Relaxed structures: amorphous SiO2/HfO2 with an oxide layer of 75% La and 25% Sr

Each slab has the added oxide between SiO2 below and HfO2 above. Learned potentials melted, quenched and relaxed it. DFT then relaxed only its middle, for up to 12 steps.

A slab (Hf24La6O107Si24Sr2), relaxed in r2SCAN:
163
Lattice="10.5 0 0 0 10.5 0 0 0 30" pbc="T T F"
O 0.076 7.246 5.391
O 2.615 6.814 5.566
O 7.717 6.801 5.92
O 3.907 4.44 5.971
O 1.752 9.341 6.032
O 5.443 2.107 6.057
O 6.523 4.466 6.108
Si 1.427 7.761 6.142
O 3.986 0.092 6.217
O 5.176 6.732 6.209
Si 9.23 7.217 6.32
Si 3.738 6.014 6.399
O 6.92 10.473 6.403
Si 5.208 3.607 6.534
O 9.103 8.836 6.505
Si 5.449 0.635 6.737
Si 6.545 5.991 6.676
Si 2.524 10.424 6.964
O 1.488 1.186 7.19
Si 8.323 10.082 7.173
O 9.348 0.839 7.375
O 10.342 3.313 7.404
O 9.539 5.99 7.364
O 1.266 7.563 7.759
Si 0.108 1.765 7.885
O 3.376 6.123 7.984
O 5.057 3.62 8.151
Si 10.142 4.735 8.184
O 6.45 5.825 8.326
O 5.37 0.556 8.356
O 2.964 9.984 8.483
O 7.96 9.428 8.6
O 1.083 5.178 8.795
Si 2.001 6.512 8.755
Si 5.653 4.68 9.214
Si 4.172 0.146 9.362
O 3.512 1.676 9.459
O 0.711 1.833 9.487
O 9.206 4.441 9.484
O 4.387 5.29 10.086
O 10.048 8.99 10.087
Si 2.17 2.087 10.205
O 2.226 7.191 10.16
Si 8.475 9.27 10.167
O 6.311 3.653 10.343
O 2.33 3.587 10.79
O 4.274 9.971 10.797
O 7.589 8.117 10.866
Si 9.199 4.896 11.041
O 8.268 0.064 11.22
Si 3.428 4.735 11.257
La 1.346 8.948 11.318
O 7.816 5.634 11.366
O 0.043 5.727 11.402
O 2.37 1.089 11.576
O 5.098 1.665 11.796
Si 5.729 3.159 11.779
Si 3.95 0.559 12.036
O 9.265 3.561 12.001
Si 7.544 7.072 12.143
O 4.523 4.11 12.29
O 2.608 5.653 12.285
Si 1.018 5.953 12.688
Si 8.765 0.038 12.792
O 6.078 7.135 12.83
O 10.338 10.142 12.913
O 6.79 3.242 12.963
Sr 0.852 2.271 13.214
O 8.714 7.226 13.213
O 1.1 7.482 13.158
Si 8.345 3.124 13.282
O 8.784 1.571 13.443
O 3.891 10.229 13.354
O 0.713 4.874 13.84
O 7.829 9.777 13.855
O 2.909 2.967 14.297
La 5.631 8.836 14.253
Sr 3.836 5.28 14.589
O 8.704 3.767 14.684
La 9.942 8.294 14.851
O 4.327 7.513 15.51
O 0.555 2.196 15.572
Hf 10.317 4.617 15.705
Hf 2.478 2.587 16.064
O 9.787 6.37 16.105
O 3.747 0.975 16.325
La 8.831 1.471 16.402
O 6.361 2.152 16.583
O 1.684 4.5 16.587
O 1.255 8.777 16.621
O 9.288 9.768 16.671
O 5.8 10.002 16.934
Si 5.223 1.075 16.962
O 4.028 3.882 16.956
O 9.446 3.635 17.348
La 3.398 8.631 17.284
Hf 0.132 9.403 18.131
La 6.181 4.276 18.181
O 0.681 0.778 18.438
Hf 2.841 4.777 18.401
O 4.304 6.301 18.434
O 4.972 1.142 18.597
O 7.975 0.647 18.677
O 1.114 5.955 18.72
O 8.243 5.467 18.865
Hf 10.097 4.545 19.001
Hf 6.326 9.922 18.993
O 1.496 3.415 19.181
O 1.821 8.682 19.247
O 6.978 8.123 19.306
O 4.571 8.947 19.514
O 4.184 3.777 19.609
O 9.779 8.127 19.586
O 6.656 2.982 19.965
Hf 1.01 1.704 20.163
O 9.705 3.015 20.198
Hf 8.21 6.894 20.22
Hf 4.722 7.116 20.232
Hf 8.19 1.704 20.347
Hf 1.09 7.217 20.278
Hf 4.715 2.066 20.361
O 2.901 1.122 20.718
O 2.921 6.228 20.743
O 6.356 0.522 20.799
O 9.981 5.829 20.806
O 6.341 6.013 20.784
O 9.901 0.569 20.858
O 8.148 1.891 22.448
O 1.155 7.143 22.431
O 4.638 7.143 22.433
O 8.148 7.137 22.429
O 1.151 1.896 22.451
O 4.642 1.895 22.45
O 1.15 4.613 22.643
O 4.65 4.614 22.643
O 8.149 4.609 22.634
O 1.153 9.867 22.633
O 4.648 9.868 22.633
O 8.15 9.864 22.627
Hf 2.9 0.487 22.931
Hf 6.4 0.481 22.926
Hf 9.901 0.481 22.926
Hf 2.899 5.731 22.922
Hf 6.4 5.725 22.917
Hf 9.9 5.724 22.917
Hf 1.15 3.144 24.038
Hf 4.649 3.144 24.037
Hf 8.15 3.142 24.034
Hf 1.152 8.391 24.018
Hf 4.648 8.392 24.019
Hf 8.15 8.389 24.013
O 2.899 1.848 24.413
O 6.4 1.846 24.403
O 9.899 1.844 24.406
O 2.898 7.098 24.397
O 6.398 7.096 24.384
O 9.901 7.094 24.385
O 2.9 9.541 24.45
O 6.402 9.537 24.445
O 9.899 9.534 24.443
O 2.9 4.293 24.456
O 6.403 4.29 24.456
O 9.896 4.289 24.455

A slab (Hf24La6O107Si24Sr2), relaxed in r2SCAN:
163
Lattice="10.5 0 0 0 10.5 0 0 0 30" pbc="T T F"
O 1.272 0.677 5.541
O 3.287 2.171 5.508
O 3.533 9.895 5.452
O 3.229 7.18 5.801
O 9.991 2.781 5.895
O 2.45 4.68 6.018
Si 2.821 0.724 6.055
O 9.232 0.253 6.244
O 5.011 3.895 6.195
Si 0.002 1.269 6.302
O 7.404 2.807 6.351
Si 3.462 3.5 6.415
Si 3.416 8.642 6.482
Si 2.376 6.126 6.713
Si 8.826 3.444 6.822
O 8.62 5.064 6.921
O 0.836 6.633 6.875
Si 6.089 3.212 7.199
O 1.993 8.897 7.278
O 4.726 8.61 7.415
O 7.237 9.408 7.369
Si 8.752 9.887 7.543
O 6.768 6.92 7.615
O 3.221 0.674 7.661
O 9.786 8.64 7.716
Si 0.744 7.982 7.805
O 0.48 1.343 7.861
O 5.498 1.942 8.021
O 3.233 3.182 8.014
Si 7.53 5.58 8.037
Si 6.188 8.374 8.033
O 3.021 6.167 8.227
O 6.457 4.384 8.25
O 9.069 2.975 8.364
Si 3.953 1.817 8.563
O 8.807 0.345 8.863
Si 9.789 1.639 8.922
O 8.328 5.963 9.391
O 1.087 7.551 9.371
Si 2.579 6.831 9.641
O 6.133 8.621 9.645
O 3.665 7.924 10.034
O 3.719 1.597 10.105
O 0.025 1.718 10.323
Si 5.068 8.264 10.859
O 2.427 5.987 10.995
La 9.112 6.918 11.159
O 2.323 3.485 11.381
Si 3.208 2.137 11.544
O 5.767 6.965 11.56
Si 0.347 1.235 11.825
Si 1.666 4.868 11.915
O 0.102 5.235 11.851
O 4.537 9.307 11.911
O 2.018 1.074 12.015
O 5.67 4.45 12.234
O 10.404 10.227 12.178
O 4.532 2.167 12.44
O 7.367 2.457 12.546
La 2.3 9.042 12.626
O 10.125 2.362 12.706
Si 6.224 5.895 12.71
O 7.848 5.906 12.756
Si 5.863 2.999 12.965
Si 8.677 2.354 13.534
O 2.074 5.014 13.488
O 0.26 7.924 13.465
O 8.005 8.481 13.947
O 5.509 6.241 14.136
Hf 9.729 9.656 14.161
O 8.711 0.932 14.292
La 9.849 5.683 14.389
O 5.838 3.08 14.539
O 3.324 9.493 14.502
O 2.369 2.567 14.624
O 8.908 3.555 14.593
Si 2.29 4.15 14.894
O 0.805 0.109 15.013
O 3.716 4.617 15.533
Si 7.854 8.185 15.533
Si 4.882 5.793 15.578
Hf 2.562 0.809 15.652
O 1.069 4.632 15.843
O 8.335 6.673 15.907
O 4.593 0.633 16.028
O 4.045 7.065 16.133
Hf 4.419 9.063 16.07
O 9.004 9.226 16.118
O 6.467 8.616 16.319
Sr 10.039 2.093 16.351
O 5.948 5.197 16.615
La 5.601 2.704 16.696
O 2.736 9.58 17.086
O 2.047 1.863 17.271
O 7.68 1.872 17.286
Sr 2.454 5.728 18.033
La 7.697 5.741 18.145
La 7.858 9.742 18.304
O 4.067 3.883 18.6
O 9.638 0.86 18.697
O 9.38 4.044 18.658
O 4.178 0.629 18.825
O 8.775 7.691 18.793
O 3.562 7.761 18.922
Hf 2.828 2.302 19.078
Hf 8.191 2.413 19.141
Hf 2.671 9.553 19.096
O 6.671 3.679 19.266
O 1.573 3.621 19.741
O 0.74 6.154 19.696
O 0.83 9.06 19.695
O 6.071 6.115 19.778
O 6.068 9.112 19.771
O 1.845 0.814 20.044
O 7.05 1.001 19.96
Hf 5.069 4.318 20.312
Hf 10.002 7.595 20.329
Hf 10.447 0.44 20.45
Hf 10.414 4.407 20.375
Hf 4.892 7.576 20.386
Hf 5.274 0.426 20.47
O 4.205 2.387 20.833
O 9.44 2.394 20.874
O 3.822 5.824 20.937
O 3.793 9.426 20.936
O 9.12 9.454 20.935
O 9.024 5.865 20.966
O 5.105 7.642 22.55
O 5.103 0.643 22.553
O 10.354 0.633 22.567
O 5.104 4.14 22.554
O 10.356 4.135 22.57
O 10.356 7.637 22.57
O 2.576 0.637 22.748
O 2.576 7.64 22.747
O 7.828 0.646 22.76
O 2.579 4.14 22.752
O 7.83 4.143 22.758
O 7.832 7.645 22.759
Hf 3.696 2.389 23.035
Hf 3.695 5.892 23.034
Hf 3.694 9.39 23.032
Hf 8.947 2.393 23.054
Hf 8.947 5.893 23.054
Hf 8.946 9.395 23.053
Hf 1.114 0.635 24.147
Hf 6.355 0.645 24.142
Hf 1.116 4.136 24.149
Hf 6.356 4.144 24.141
Hf 1.114 7.638 24.149
Hf 6.356 7.644 24.139
O 5.065 2.396 24.51
O 10.324 2.387 24.523
O 5.064 5.897 24.508
O 10.319 5.885 24.527
O 5.064 9.394 24.506
O 10.319 9.393 24.526
O 2.266 2.386 24.566
O 7.507 2.396 24.576
O 2.262 5.891 24.566
O 7.504 5.895 24.571
O 2.263 9.384 24.567
O 7.504 9.396 24.572

A slab (Hf24La6O107Si24Sr2), relaxed in r2SCAN:
163
Lattice="10.5 0 0 0 10.5 0 0 0 29" pbc="T T F"
O 6.418 1.572 5.104
O 6.151 4.342 5.13
O 4.098 6.416 5.105
O 1.29 6.825 5.149
O 9.166 7.465 5.249
O 8.534 3.008 5.277
O 7.341 9.453 5.411
O 0.769 2.7 5.676
Si 6.956 3.012 5.673
O 10.021 4.987 5.739
Si 5.498 5.743 5.737
O 6.619 6.899 5.681
O 4.811 10.078 5.669
Si 2.75 7.057 5.844
Si 6.309 0.128 5.863
Si 10.364 6.546 5.879
Si 7.791 7.989 5.964
O 2.642 0.963 6.134
Si 9.867 3.431 6.084
O 2.774 8.665 6.075
Si 3.431 10.082 6.498
Si 2.055 2.389 6.632
O 3.116 3.634 6.652
O 5.06 5.32 7.244
O 2.64 6.227 7.238
O 6.863 2.955 7.306
O 6.517 0.387 7.448
O 10.346 6.828 7.49
Si 3.524 4.917 7.597
O 8.091 8.083 7.571
O 9.66 3.035 7.659
O 3.594 10.123 8.104
O 1.585 2.335 8.19
Si 6.589 1.735 8.334
Si 9.029 7.041 8.411
Si 10.493 1.981 8.624
O 8.13 5.674 8.584
O 10 0.373 8.678
O 3.364 4.685 9.183
O 5.456 1.746 9.538
O 7.749 2.13 9.481
O 9.553 8.106 9.576
Si 3.755 9.736 9.661
Si 9.443 9.753 9.794
O 5.334 9.388 9.854
O 7.859 9.966 10.127
O 10.376 2.411 10.162
O 2.993 8.37 10.167
O 3.165 0.397 10.549
Si 6.589 2.362 10.64
Si 2.721 4.777 10.642
O 1.073 4.687 10.696
La 7.281 5.583 10.665
Si 6.583 9.248 10.819
O 6.092 3.817 11.017
O 10.3 10.049 11.144
Si 0.088 3.514 11.273
O 6.873 7.749 11.31
O 3.012 6.176 11.48
O 3.203 3.667 11.68
O 9.169 4.248 11.699
Si 2.702 7.799 11.66
O 7.154 1.687 12.025
O 1.103 7.92 12.053
O 6.266 9.877 12.324
La 2.865 1.438 12.405
Si 0.217 9.225 12.487
O 0.651 2.832 12.62
O 3.473 8.382 12.95
Si 6.353 0.821 13.159
Si 9.045 4.779 13.292
O 7.851 5.899 13.263
O 4.918 1.392 13.438
O 9.42 8.878 13.383
O 1.156 10.22 13.399
La 2.058 4.765 13.564
O 10.41 5.553 13.696
La 7.318 8.167 13.748
Sr 9.784 1.463 14.318
O 8.77 3.659 14.403
O 7.208 0.423 14.504
O 2.736 2.808 14.563
La 2.455 8.959 15.053
O 2.875 6.336 15.222
O 3.982 0.133 15.786
Sr 9.025 5.782 15.911
O 1.261 0.631 16.102
Hf 2.981 1.778 16.131
O 6.935 7.805 16.128
O 1.012 4.524 16.176
Si 1.742 5.976 16.279
O 0.726 7.266 16.269
La 6.142 0.432 16.871
O 4.565 2.389 17.561
O 7.276 2.429 17.64
O 7.366 5.459 17.756
Hf 6.082 7.281 17.84
O 2.135 9.152 17.827
O 10.047 2.22 17.927
O 2.039 2.279 17.905
O 4.826 5.634 17.876
O 2.158 5.927 17.861
O 5.017 9.02 17.883
O 10.04 9.242 17.975
Hf 0.83 0.429 18.13
O 10.08 5.725 18.113
Hf 6.08 3.915 18.246
Hf 0.777 3.928 18.285
Hf 0.829 7.611 18.384
O 7.587 0.257 18.937
O 7.578 7.582 19.179
Hf 8.563 2.119 19.296
Hf 3.483 2.159 19.446
Hf 3.605 9.232 19.374
Hf 8.611 5.659 19.459
Hf 3.497 5.781 19.464
Hf 8.721 9.258 19.501
O 2.266 0.446 19.556
O 2.279 4.042 19.619
O 7.47 3.894 19.737
O 2.319 7.503 19.758
O 4.735 0.519 19.866
O 9.991 0.491 19.899
O 4.803 3.885 19.871
O 9.981 3.931 19.883
O 4.846 7.393 19.876
O 10.004 7.476 19.954
O 3.617 2.207 21.552
O 8.867 2.207 21.555
O 3.617 5.709 21.552
O 8.867 5.708 21.554
O 3.618 9.207 21.551
O 8.868 9.206 21.553
O 6.146 2.206 21.75
O 6.146 5.705 21.749
O 6.146 9.207 21.748
O 0.895 2.204 21.754
O 0.895 5.704 21.752
O 0.896 9.205 21.751
Hf 5.035 0.458 22.036
Hf 10.284 0.453 22.039
Hf 5.034 3.957 22.035
Hf 10.283 3.954 22.04
Hf 5.033 7.456 22.034
Hf 10.283 7.454 22.039
Hf 2.371 2.204 23.139
Hf 7.62 2.205 23.139
Hf 2.371 5.703 23.139
Hf 7.62 5.705 23.139
Hf 2.372 9.203 23.138
Hf 7.619 9.206 23.138
O 3.668 0.456 23.508
O 8.916 0.455 23.512
O 3.666 3.956 23.507
O 8.916 3.957 23.513
O 3.667 7.456 23.51
O 8.916 7.456 23.514
O 1.226 0.453 23.564
O 6.475 0.457 23.561
O 1.225 3.954 23.567
O 6.475 3.957 23.562
O 1.227 7.454 23.564
O 6.475 7.457 23.561

A slab (Hf24La6O107Si24Sr2), relaxed in r2SCAN:
163
Lattice="10.5 0 0 0 10.5 0 0 0 30" pbc="T T F"
O 2.559 4.74 5.491
O 4.433 6.752 5.504
O 5.259 4.156 5.56
O 10.474 4.151 5.828
Si 4.066 5.213 5.938
O 2.59 8.597 5.937
O 5.955 1.586 6.045
O 5.133 9.379 6
O 7.864 3.404 6.238
O 10.284 9.016 6.215
Si 4.122 8.143 6.344
Si 6.244 3.152 6.425
Si 1.242 4.993 6.442
O 0.971 6.608 6.474
O 7.634 10.082 6.502
Si 1.165 8.214 6.645
Si 6.064 0.06 6.659
Si 9.262 3.897 6.903
Si 8.955 9.348 7.141
O 3.843 5.244 7.537
O 9.126 5.378 7.544
O 8.441 7.936 7.715
O 4.256 7.725 7.942
O 5.896 3.523 7.971
O 1.379 4.453 7.994
O 9.848 2.943 8.117
O 5.434 0.229 8.159
O 1.408 8.662 8.178
O 6.817 6.023 8.318
Si 8.358 6.497 8.395
O 9.446 10.3 8.355
Si 3.867 6.323 8.731
Si 6.134 4.733 9.032
Si 0.545 3.571 9.091
Si 5.777 0.737 9.69
O 2.658 6.807 9.703
Si 1.857 8.271 9.665
Si 8.882 0.111 9.837
O 7.375 0.597 9.781
O 1.622 2.577 9.766
O 4.844 5.459 9.759
O 8.847 6.455 9.919
O 7.316 4.306 10.148
O 2.71 9.549 10.092
O 5.325 2.186 10.179
O 10.185 4.298 10.278
O 9.783 1.254 10.543
Si 8.756 5.001 10.651
O 0.753 7.962 10.794
O 8.97 9.29 10.781
O 5.125 10.168 10.785
Si 2.173 2.476 11.3
Si 3.569 10.11 11.332
O 3.144 1.182 11.585
O 2.99 3.799 11.678
Si 10.187 8.785 11.74
Si 10.299 1.14 12.09
O 8.678 5.17 12.238
O 0.443 10.155 12.249
O 0.911 2.287 12.3
La 5.252 2.952 12.321
O 6.991 7.346 12.397
O 3.554 9.138 12.595
La 2.762 5.95 12.703
O 9.791 7.882 12.957
O 6.45 1.181 13.104
O 9.083 1.385 13.071
Si 7.597 6.068 13.099
O 6.33 4.991 13.313
La 5.896 9.092 13.387
Si 7.805 1.024 13.994
O 3.981 4.424 14.115
O 4.578 6.878 14.081
O 1.389 6.533 14.36
Si 5.207 5.42 14.529
O 8.233 6.345 14.576
O 7.804 10.015 14.557
Hf 10.114 7.338 14.911
Sr 2.84 8.423 15.134
O 7.847 2.119 15.183
O 4.963 9.976 15.453
O 1.954 0.073 15.674
O 5.996 5.303 15.886
O 10.486 2.219 16.102
O 10.459 8.891 16.051
Si 8.896 2.416 16.423
Sr 1.808 4.005 16.497
O 9.86 6.195 16.499
Hf 7.846 5.752 16.694
Hf 3.613 0.318 16.789
O 3.49 2.273 16.805
Hf 0.437 0.261 16.958
O 8.442 3.816 17.036
La 6.91 9.994 16.964
O 7.082 7.679 17.076
O 8.737 1.095 17.402
O 3.313 8.621 17.411
O 4.971 0.507 18.347
O 2.05 0.639 18.282
O 1.829 6.036 18.498
La 10.479 7.523 18.621
O 1.822 3.397 18.702
O 5.109 6.146 18.718
O 8.299 6.195 18.677
O 10.432 9.86 18.699
O 5.121 3.388 18.771
Hf 3.507 2.357 18.99
Hf 3.351 7.374 19.044
Hf 6.571 7.465 19.16
O 7.078 9.434 19.218
La 8.66 1.766 19.864
O 1.862 8.458 19.895
O 4.872 8.417 19.951
O 10.108 3.758 20.085
Hf 1.636 4.736 20.224
Hf 1.52 10.369 20.172
O 7.185 3.792 20.292
Hf 5.201 4.668 20.252
Hf 5.359 10.33 20.253
Hf 8.675 5.063 20.386
O 3.431 0.783 20.569
O 3.405 3.619 20.629
O 3.339 6.12 20.727
O 10.452 6.269 20.681
O 0.065 1.03 20.821
O 6.753 1.079 20.829
O 6.88 6.362 20.801
O 1.662 5.002 22.426
O 5.163 5.002 22.426
O 8.664 5.002 22.425
O 1.663 10.251 22.428
O 5.162 10.251 22.427
O 8.665 10.251 22.428
O 1.663 2.276 22.62
O 5.163 2.277 22.622
O 8.661 2.277 22.619
O 1.662 7.528 22.618
O 5.163 7.528 22.621
O 8.662 7.527 22.619
Hf 3.412 1.162 22.91
Hf 6.912 1.162 22.911
Hf 10.411 1.162 22.909
Hf 3.412 6.413 22.908
Hf 6.912 6.413 22.909
Hf 10.412 6.412 22.908
Hf 1.663 3.748 24.009
Hf 5.163 3.748 24.009
Hf 8.663 3.749 24.009
Hf 1.663 8.998 24.01
Hf 5.164 8.998 24.011
Hf 8.664 8.998 24.011
O 3.413 2.601 24.435
O 6.912 2.6 24.438
O 10.412 2.601 24.432
O 3.412 5.042 24.383
O 6.915 5.042 24.382
O 10.412 5.043 24.383
O 6.913 7.85 24.436
O 10.413 7.85 24.434
O 3.412 7.85 24.434
O 3.413 10.292 24.386
O 6.912 10.291 24.385
O 10.413 10.293 24.385

A slab (Hf24La6O107Si24Sr2), relaxed in r2SCAN:
163
Lattice="10.5 0 0 0 10.5 0 0 0 29" pbc="T T F"
O 8.712 0.802 5.114
O 0.924 1.578 5.229
O 3.571 0.845 5.281
O 3.072 6.178 5.27
O 9.361 3.34 5.356
O 2.744 3.464 5.37
O 6.132 10.405 5.513
O 8.337 8.736 5.556
Si 9.87 1.815 5.694
O 0.664 5.128 5.678
O 4.128 8.732 5.74
Si 2.43 1.911 5.798
O 8.807 6.131 5.766
Si 2.249 4.91 5.918
Si 7.721 10.218 5.858
Si 4.583 10.281 6.039
Si 9.651 4.77 6.1
Si 3.612 7.319 6.326
Si 8.448 7.494 6.596
O 4.711 6.505 7.205
O 9.931 1.533 7.298
O 7.008 7.413 7.29
O 2.352 7.602 7.336
O 2.51 1.845 7.425
O 2.392 4.998 7.543
O 7.852 10.403 7.47
O 4.439 0.126 7.642
O 9.295 4.494 7.673
O 9.434 7.773 7.874
O 7.606 2.42 7.966
O 6.715 4.896 8.054
Si 6.062 6.389 8.065
Si 8.604 1.15 8.151
Si 3.667 1.329 8.444
Si 7.96 3.932 8.425
Si 2.115 6.365 8.375
O 4.771 2.489 8.82
O 0.584 6.1 8.85
Si 10.206 7.407 9.199
O 8.955 0.723 9.643
O 0.835 8.493 9.638
O 2.9 6.806 9.711
O 6.006 6.815 9.656
O 3.09 0.741 9.843
O 8.39 3.963 9.982
Si 4.923 2.955 10.425
O 5.717 4.38 10.432
O 9.283 7.163 10.511
Si 2.006 7.848 10.608
O 0.819 0.378 11.029
Si 9.805 0.872 11.021
Si 5.732 5.893 11.025
O 5.816 1.735 11.054
Si 2.427 0.174 11.24
O 2.833 9.067 11.201
O 3.629 3.24 11.348
La 6.702 10.155 11.32
O 9.908 2.445 11.462
Si 8.953 3.767 11.477
O 1.19 6.884 11.667
O 4.438 6.403 11.787
O 9.885 5.024 11.926
Si 10.048 6.63 11.868
O 8.893 0.102 12.076
O 6.95 5.911 12.179
O 7.788 3.517 12.568
O 2.861 0.659 12.689
La 3.023 5.018 12.835
O 9.592 7.462 13.153
Si 6.913 4.707 13.336
O 6.213 10.409 13.292
Sr 4.773 1.941 13.365
O 5.394 4.271 13.646
Sr 10.39 1.069 13.874
O 0.944 9.313 13.892
Si 0.144 7.999 14.333
O 1.162 6.723 14.459
O 2.934 3.309 14.596
O 10.389 3.395 14.724
O 7.618 4.804 14.795
O 3.617 6.054 14.996
La 2.888 9.932 15.18
O 8.483 1.519 15.405
La 7.037 10.11 15.436
O 4.945 9.038 15.516
Si 2.232 6.507 15.73
O 9.81 8.347 15.664
Hf 8.69 3.395 15.825
Hf 1.494 3.256 15.936
O 5.311 1.749 15.967
O 1.033 1.092 16.078
La 4.715 4.271 16.212
O 1.581 5.185 16.419
O 2.292 8.007 16.365
O 2.981 2.821 17.316
O 10.205 3.048 17.373
O 7.616 3.486 17.543
O 8.255 7.087 17.59
La 4.761 8.158 17.614
O 6.254 10.163 17.627
Hf 10.374 0.922 17.71
Hf 9.909 8.174 17.736
O 8.827 10.122 17.654
O 3.52 10.34 17.69
O 3.654 6.145 17.754
Hf 5.008 1.255 17.851
O 0.794 9.752 18.319
O 5.045 3.233 18.498
O 0.644 6.96 18.595
O 1.244 1.703 19.161
Hf 3.021 3.2 19.281
O 1.377 4.483 19.3
O 6.314 5.34 19.309
Hf 2.397 6.389 19.283
Hf 7.514 10.094 19.278
O 6.484 1.37 19.42
Hf 6.91 3.44 19.358
Hf 10.261 3.389 19.372
Hf 7.602 6.768 19.41
Hf 2.4 10.271 19.355
O 6.396 8.381 19.453
O 9.167 1.617 19.679
O 3.23 8.389 19.682
O 3.741 1.328 19.838
O 8.923 4.805 19.837
O 8.999 8.504 19.795
O 3.712 4.933 19.993
O 2.472 3.182 21.485
O 7.726 3.2 21.484
O 2.477 6.671 21.491
O 7.729 6.7 21.483
O 2.471 10.195 21.494
O 7.724 10.189 21.492
O 5.001 3.191 21.672
O 10.249 3.193 21.686
O 5.002 6.688 21.674
O 10.256 6.694 21.683
O 4.996 10.192 21.688
O 10.25 10.191 21.699
Hf 3.88 1.443 21.974
Hf 9.137 1.443 21.977
Hf 3.881 4.938 21.968
Hf 9.136 4.946 21.97
Hf 3.888 8.437 21.972
Hf 9.137 8.441 21.981
Hf 1.221 3.189 23.073
Hf 6.465 3.196 23.065
Hf 1.22 6.685 23.075
Hf 6.47 6.691 23.065
Hf 1.221 10.189 23.082
Hf 6.468 10.193 23.073
O 7.757 1.45 23.439
O 2.51 4.929 23.445
O 7.757 4.95 23.435
O 2.512 8.433 23.439
O 7.76 8.442 23.448
O 0.07 1.444 23.507
O 2.511 1.442 23.451
O 5.318 1.448 23.497
O 0.067 4.944 23.503
O 5.316 4.942 23.494
O 0.072 8.436 23.512
O 5.321 8.439 23.496

A slab (Hf24La6O107Si24Sr2), relaxed in r2SCAN:
163
Lattice="10.5 0 0 0 10.5 0 0 0 30" pbc="T T F"
O 4.519 5.859 5.446
O 4.384 8.617 5.548
O 6.736 7.377 5.585
O 4.951 3.143 5.781
O 8.844 5.83 5.923
O 5.227 0.574 5.983
Si 5.155 7.275 5.969
O 8.979 3.137 6.122
O 2.621 10.382 6.235
O 0.638 4.596 6.38
Si 4.517 4.554 6.437
Si 8.043 7.101 6.52
Si 4.161 9.939 6.454
O 8.569 0.456 6.628
Si 9.541 4.578 6.639
O 9.036 8.365 6.582
O 1.422 2.11 6.69
Si 5.426 1.963 6.798
Si 8.461 1.982 7.144
O 3.075 4.313 7.13
Si 1.624 3.633 7.244
Si 1.598 0.597 7.271
O 6.899 2.22 7.363
Si 9.264 9.726 7.418
O 5.689 4.797 7.544
O 0.322 10.137 7.463
O 5.017 7.252 7.595
O 7.51 6.721 8.017
O 4.37 9.854 8.094
O 4.508 1.939 8.152
O 9.303 4.631 8.272
Si 6.006 6.187 8.316
O 9.339 2.092 8.525
O 2.257 0.732 8.749
O 1.1 3.578 8.797
Si 3.866 0.668 8.935
O 8.564 9.489 8.886
Si 10.008 3.449 9.157
O 5.643 5.989 9.844
Si 8.753 9.049 10.448
O 4.108 0.847 10.502
O 9.739 3.574 10.708
O 8.805 7.448 10.832
O 7.307 9.499 11.141
O 10.018 9.79 11.124
O 4.577 8.549 11.228
La 2.015 9.699 11.375
O 3.795 3.512 11.456
La 4.311 5.848 11.545
Si 3.786 1.955 11.789
Si 6.011 8.738 11.864
O 2.399 7.236 12.104
O 6.554 7.189 12.229
Si 9.388 3.889 12.261
O 8.445 5.251 12.333
Si 8.207 6.865 12.258
O 2.485 1.174 12.381
O 5.084 1.669 12.775
O 8.673 2.669 12.986
O 0.331 4.221 12.966
Sr 8.73 0.118 13.238
O 5.966 9.629 13.245
O 8.732 7.659 13.54
Si 1.967 7.59 13.615
O 1.458 9.143 13.595
Si 5.437 0.562 13.881
O 0.807 6.534 14.099
Si 0.88 4.893 14.32
O 2.489 4.54 14.539
O 3.126 7.493 14.738
O 6.705 0.942 14.811
O 4.241 0.174 14.89
Sr 7.687 3.197 15.122
O 9.555 9.764 15.342
O 10.434 4.707 15.61
La 2.045 10.47 15.579
La 9.427 7.203 15.733
Si 2.955 3.786 15.941
O 7.409 5.484 15.906
O 2.025 2.461 16.013
O 9.422 1.833 16.15
O 4.473 3.501 16.436
La 5.873 9.676 16.474
Si 9.433 0.286 16.603
O 5.011 6.734 16.62
Hf 3.02 7.127 16.709
O 1.099 8.003 16.732
Si 6.541 6.322 16.957
O 2.6 4.961 17.137
O 7.383 7.758 17.06
O 3.638 9.084 17.132
O 0.361 0.046 17.43
O 8.139 10.283 17.489
La 0.366 3.324 17.664
O 6.439 5.486 18.406
O 5.326 0.15 18.507
Hf 4.221 3.708 18.53
O 9.254 4.938 18.576
O 9.551 7.584 18.622
O 2.616 2.583 18.724
Hf 0.765 8.808 18.674
O 9.07 2.321 18.806
O 5.986 2.785 18.774
O 2.57 7.495 18.784
O 5.927 8.157 19.086
Hf 7.965 8.913 19.06
Hf 7.714 3.826 19.231
Hf 4.068 9.157 19.285
O 2.179 10.112 19.376
O 9.803 9.841 19.716
O 4.164 5.284 19.815
O 0.846 5.125 20.143
Hf 5.847 1.203 20.235
Hf 9.578 6.209 20.192
Hf 2.549 1.345 20.343
Hf 5.977 6.518 20.272
O 7.466 10.477 20.29
Hf 9.275 1.13 20.373
Hf 2.4 6.278 20.392
O 0.663 2 20.747
O 4.223 2.569 20.741
O 7.679 5.193 20.658
O 0.751 7.665 20.688
O 7.813 7.659 20.717
O 4.237 0.016 20.756
O 7.616 2.473 20.847
O 4.18 7.662 20.826
O 2.451 6.524 22.426
O 5.944 6.52 22.43
O 9.443 6.521 22.427
O 2.455 1.268 22.451
O 5.947 1.266 22.452
O 9.442 1.266 22.453
O 2.451 3.795 22.636
O 5.947 3.792 22.647
O 9.447 3.792 22.642
O 5.956 9.049 22.627
O 9.451 9.05 22.625
O 2.454 9.051 22.624
Hf 0.7 2.68 22.934
Hf 4.198 2.677 22.938
Hf 7.696 2.678 22.94
Hf 0.702 7.935 22.905
Hf 4.203 7.932 22.906
Hf 7.702 7.931 22.909
Hf 2.454 0.011 24.029
Hf 5.954 0.01 24.031
Hf 9.452 0.01 24.03
Hf 2.45 5.273 24.015
Hf 5.947 5.273 24.022
Hf 9.448 5.272 24.017
O 0.701 1.306 24.404
O 4.2 1.304 24.413
O 7.696 1.307 24.414
O 0.698 6.564 24.376
O 4.196 6.564 24.384
O 7.696 6.565 24.385
O 0.703 9.362 24.443
O 4.205 9.361 24.443
O 7.705 9.361 24.448
O 0.701 4.125 24.451
O 4.195 4.122 24.459
O 7.699 4.125 24.457
